Relaxed surfaces of La3GdO (Pm-3m)

Miller indices refer to the conventional cell with roughly a = 5.2 Å. A slab's termination, or an adsorbate's site, needn't be the most stable one. Unless it was free, the lattice is the bulk crystal's, which may come from another functional.

A (111) slab (8 Gd, 24 La and 8 O atoms), relaxed in r2SCAN:
40
Lattice="7.3768 0 0 0 12.7261 0 0 0 27.6621" pbc="T T F"
La 1.703 5.263 9.329
La 5.674 5.263 9.329
La 1.962 11.569 9.272
La 5.414 11.569 9.272
La 0 2.232 9.364
Gd 3.688 2.21 9.443
Gd 0 8.41 9.421
La 3.688 8.49 9.438
O 0 12.682 9.467
O 3.688 10.544 10.816
O 0 4.266 10.863
Gd 0 12.647 12.032
Gd 3.688 6.285 12.14
La 1.852 3.131 12.33
La 5.525 3.131 12.33
La 1.835 9.495 12.348
La 5.542 9.495 12.348
La 3.688 12.677 12.317
La 0 6.35 12.355
O 3.688 2.037 13.815
O 0 8.449 13.848
La 1.853 0.991 15.315
La 5.523 0.991 15.315
La 3.688 4.136 15.308
La 1.836 7.355 15.332
La 5.54 7.355 15.332
La 0 10.535 15.345
Gd 0 4.201 15.523
Gd 3.688 10.565 15.631
O 3.688 6.22 16.8
O 0 12.668 16.847
La 0 1.996 18.224
Gd 3.688 2.076 18.241
Gd 0 8.276 18.219
O 3.688 10.53 18.195
La 1.986 5.223 18.334
La 5.391 5.223 18.334
La 3.688 8.254 18.298
La 1.726 11.643 18.39
La 5.651 11.643 18.39

A (111) slab (8 Gd, 24 La and 8 O atoms), relaxed in r2SCAN with the first 20 atoms held:
40
Lattice="7.3768 0 0 0 12.7261 0 0 0 26.1593" pbc="T T F"
O 3.688 6.338 10.826
O 0 12.701 10.826
La 0 2.087 12.328
Gd 3.688 2.087 12.328
La 1.844 5.269 12.328
La 5.533 5.269 12.328
Gd 0 8.45 12.328
La 3.688 8.45 12.328
La 1.844 11.632 12.328
La 5.533 11.632 12.328
O 0 4.2 13.831
O 3.688 10.563 13.831
La 1.844 3.131 15.334
La 5.533 3.131 15.334
La 0 6.312 15.334
Gd 3.688 6.312 15.334
La 1.844 9.494 15.334
La 5.533 9.494 15.334
Gd 0 12.675 15.334
La 3.688 12.675 15.334
O 3.688 2.109 8.881
O 0 8.472 8.881
La 1.767 1.006 9.264
La 5.609 1.006 9.264
La 3.688 4.309 9.324
La 1.921 7.369 9.264
La 5.456 7.369 9.264
La 0 10.672 9.324
Gd 0 4.243 9.442
Gd 3.688 10.606 9.442
O 3.688 2.013 16.833
O 0 8.376 16.833
La 3.688 4.115 18.189
La 0 10.478 18.189
Gd 0 4.156 18.278
Gd 3.688 10.519 18.278
La 1.954 1.046 18.382
La 5.423 1.046 18.382
La 1.734 7.409 18.382
La 5.642 7.409 18.382

A (100) slab (4 Gd, 12 La and 4 O atoms), relaxed in r2SCAN with the first 10 atoms held:
20
Lattice="7.3768 0 0 0 7.3768 0 0 0 23.4175" pbc="T T F"
Gd 0 0 10.413
La 3.688 0 10.413
La 0 3.688 10.413
Gd 3.688 3.688 10.413
O 3.688 0 13.005
La 1.844 1.844 13.005
La 5.533 1.844 13.005
O 0 3.688 13.005
La 1.844 5.533 13.005
La 5.533 5.533 13.005
O 3.688 0 7.835
La 1.844 1.844 7.814
La 5.533 1.844 7.814
O 0 3.688 7.835
La 1.844 5.533 7.814
La 5.533 5.533 7.814
La 3.688 0 15.387
La 0 3.688 15.387
Gd 0 0 15.513
Gd 3.688 3.688 15.513

A (211) slab (6 Gd, 18 La and 6 O atoms, net moment 0.8 μB), relaxed in r2SCAN with the first 13 atoms held:
30
Lattice="7.3768 0 0 0 9.0167 0 0 0 28.3659" pbc="T T F"
O 3.688 4.472 12.062
La 0 8.981 12.062
Gd 3.688 8.981 12.062
La 1.844 2.964 13.122
La 5.533 2.964 13.122
O 0 1.455 14.183
Gd 0 5.963 14.183
La 3.688 5.963 14.183
La 1.844 8.963 15.243
La 5.533 8.963 15.243
La 0 2.946 16.304
Gd 3.688 2.946 16.304
O 3.688 7.454 16.304
La 1.75 8.738 8.941
La 5.627 8.738 8.941
O 3.688 0.761 9.395
Gd 0 2.873 9.984
La 3.688 2.991 10.043
O 0 7.419 9.965
La 1.808 5.936 11.067
La 5.569 5.936 11.067
La 1.84 5.942 17.316
La 5.537 5.942 17.316
La 3.688 8.81 18.339
O 0 4.457 18.42
Gd 0 8.973 18.408
La 1.75 3.051 19.555
La 5.626 3.051 19.555
La 0 5.983 20.334
Gd 3.688 5.86 20.386

A (221) slab (12 Gd, 36 La and 12 O atoms), relaxed in r2SCAN with the first 20 atoms held:
60
Lattice="11.6498 0 0 4.6154 13.9667 0 0 0 25.1775" pbc="T T F"
La 10.496 0.405 11.288
Gd 11.65 3.896 11.288
La 12.804 7.388 11.288
Gd 13.958 10.88 11.288
La 8.16 3.124 12.155
O 3.489 6.616 12.155
La 9.314 6.616 12.155
La 10.468 10.108 12.155
O 5.797 13.599 12.155
La 11.622 13.599 12.155
Gd 4.671 2.353 13.022
La 5.825 5.844 13.022
Gd 6.979 9.336 13.022
La 8.133 12.828 13.022
La 1.182 1.581 13.889
La 2.336 5.073 13.889
O 8.16 5.073 13.889
La 3.489 8.564 13.889
La 4.643 12.056 13.889
O 10.468 12.056 13.889
La 1.914 3.311 7.587
La 4.221 10.295 7.587
Gd 2.305 6.942 7.966
Gd 4.613 13.926 7.966
La 10.494 6.385 8.677
La 12.802 13.368 8.677
La 9.363 2.624 8.8
La 11.671 9.607 8.8
O 3.469 2.712 8.948
O 5.777 9.696 8.948
La 5.786 1.98 9.445
La 8.094 8.964 9.445
Gd 7.09 5.421 9.503
Gd 9.398 12.404 9.503
O 8.152 1.173 10.367
O 10.46 8.157 10.367
La 2.323 1.115 10.486
La 3.523 4.713 10.515
La 4.631 8.099 10.486
La 5.831 11.697 10.515
La 10.564 4.32 14.53
La 12.872 11.304 14.53
Gd 9.412 0.822 14.643
Gd 11.72 7.805 14.643
La 7.132 3.548 15.647
O 12.769 3.562 15.647
La 9.44 10.532 15.647
O 15.076 10.545 15.647
La 8.24 6.913 15.664
La 10.547 13.897 15.664
O 5.487 2.091 16.128
O 7.795 9.075 16.128
Gd 4.394 6.342 16.53
Gd 6.702 13.325 16.53
La 3.378 2.819 16.593
La 5.686 9.803 16.593
La 11.463 2.161 17.157
La 12.536 5.482 17.17
La 13.77 9.145 17.157
La 14.844 12.465 17.17
